Relaxed structures: Zn0.125Cd0.875Te/Hg0.3125Mg0.6875Te on Zn0.25Cd0.75Te(001)

Each layer is strained to the substrate's lattice, and an alloy is one quasirandom cell.

Bulk Hg0.3125Mg0.6875Te, strained in its (001) plane (5 Hg, 11 Mg and 16 Te atoms), relaxed in r2SCAN+rVV10:
32
Lattice="9.0764 0 0 0 9.0764 0 0 0 13.1006" pbc="T T T"
Mg 4.536 4.538 0.82
Hg 9.073 4.547 0.833
Hg 0.002 9.07 0.817
Hg 4.545 9.057 0.807
Te 2.274 0.001 2.496
Te 2.306 4.544 2.478
Te 6.772 4.581 2.478
Te 6.811 9.044 2.498
Mg 2.268 2.28 4.087
Hg 6.805 2.278 4.122
Mg 2.268 6.807 4.096
Mg 6.809 6.805 4.151
Te 0.013 6.808 5.74
Te 4.527 6.808 5.741
Te 0.045 2.271 5.764
Te 4.488 2.269 5.769
Mg 0 4.541 7.369
Mg 4.539 4.54 7.369
Mg 0 9.075 7.37
Mg 4.538 9.073 7.369
Te 6.807 -0.001 8.989
Te 6.808 4.536 8.987
Te 2.27 4.58 8.979
Te 2.271 9.038 8.984
Hg 2.276 2.271 10.639
Mg 6.796 2.267 10.599
Mg 2.272 6.808 10.648
Mg 6.795 6.807 10.604
Te 4.545 6.759 12.245
Te 9.065 6.806 12.223
Te 4.581 2.293 12.28
Te 9.04 2.272 12.258

A superlattice of the two layers (20 Cd, 9 Hg, 15 Mg, 48 Te and 4 Zn atoms), relaxed in r2SCAN:
96
Lattice="9.0764 0 0 0 9.0764 0 0 0 39.2854" pbc="T T T"
Cd 4.562 0.015 0.818
Zn 9.047 0.031 0.83
Cd 4.567 4.525 0.811
Cd 9.046 4.532 0.797
Te 2.164 0.006 2.33
Te 6.904 0.108 2.422
Te 2.267 4.543 2.423
Te 6.81 4.433 2.515
Cd 2.26 2.246 4.045
Zn 6.832 2.247 4.032
Cd 2.25 6.84 4.035
Cd 6.823 6.834 4.018
Te 4.65 2.256 5.576
Te 8.975 2.268 5.607
Te 4.54 6.812 5.675
Te 9.072 6.807 5.707
Cd 4.556 0.026 7.31
Cd 9.061 0.029 7.32
Cd 4.558 4.506 7.316
Cd 9.062 4.507 7.328
Te 2.27 0.007 8.967
Te 6.807 -0.001 8.997
Te 2.264 4.532 8.995
Te 6.816 4.538 9.024
Cd 2.239 2.254 10.663
Cd 6.837 2.253 10.673
Cd 2.237 6.824 10.675
Cd 6.834 6.823 10.682
Te 4.538 2.268 12.284
Te 4.543 6.807 12.317
Te 0.001 2.165 12.385
Te 9.065 6.919 12.416
Cd 9.055 4.528 13.944
Cd 4.568 0.016 13.97
Zn 9.054 0.024 13.966
Cd 4.573 4.52 13.961
Te 2.169 0.009 15.473
Te 6.914 0.102 15.568
Te 2.272 4.533 15.57
Te 6.818 4.43 15.665
Cd 2.268 2.238 17.202
Zn 6.835 2.239 17.178
Cd 2.263 6.841 17.17
Cd 6.823 6.835 17.163
Te 4.659 2.264 18.723
Te 8.979 2.263 18.753
Te 0.005 6.814 18.84
Te 4.543 6.778 18.82
Hg 4.559 0.013 20.449
Mg 4.553 4.493 20.411
Hg 9.067 0.029 20.479
Hg 9.06 4.511 20.475
Te 2.281 0.02 22.14
Te 2.326 4.52 22.086
Te 6.754 4.569 22.112
Te 6.805 9.052 22.163
Mg 2.267 2.287 23.737
Mg 2.275 6.793 23.71
Hg 6.796 2.283 23.785
Mg 6.809 6.792 23.779
Te 0.047 2.277 25.415
Te 4.478 2.274 25.428
Te 0.019 6.806 25.357
Te 4.527 6.807 25.364
Mg 4.543 4.556 27.005
Mg 9.073 4.556 27.004
Mg -0.001 9.065 27
Mg 4.543 9.063 27.002
Te 6.807 4.542 28.623
Te 2.271 4.595 28.601
Te 2.274 9.036 28.61
Te 6.807 9.069 28.626
Mg 6.791 2.268 30.232
Hg 2.28 2.28 30.257
Mg 2.286 6.812 30.276
Mg 6.792 6.805 30.252
Te 9.075 6.802 31.835
Te 4.577 2.308 31.921
Te 9.041 2.276 31.878
Te 4.542 6.743 31.886
Hg 0.007 9.064 33.529
Hg 4.535 9.055 33.533
Mg 4.518 4.541 33.589
Hg 9.07 4.552 33.558
Te 6.781 4.585 35.221
Te 6.814 9.026 35.204
Te 2.264 9.058 35.231
Te 2.276 4.559 35.251
Mg 2.225 2.26 36.809
Hg 6.829 2.255 36.834
Mg 2.231 6.82 36.886
Mg 6.836 6.814 36.885
Te 4.487 2.27 38.418
Te 4.547 6.809 38.439
Te 0.027 2.165 38.524
Te 9.058 6.93 38.555
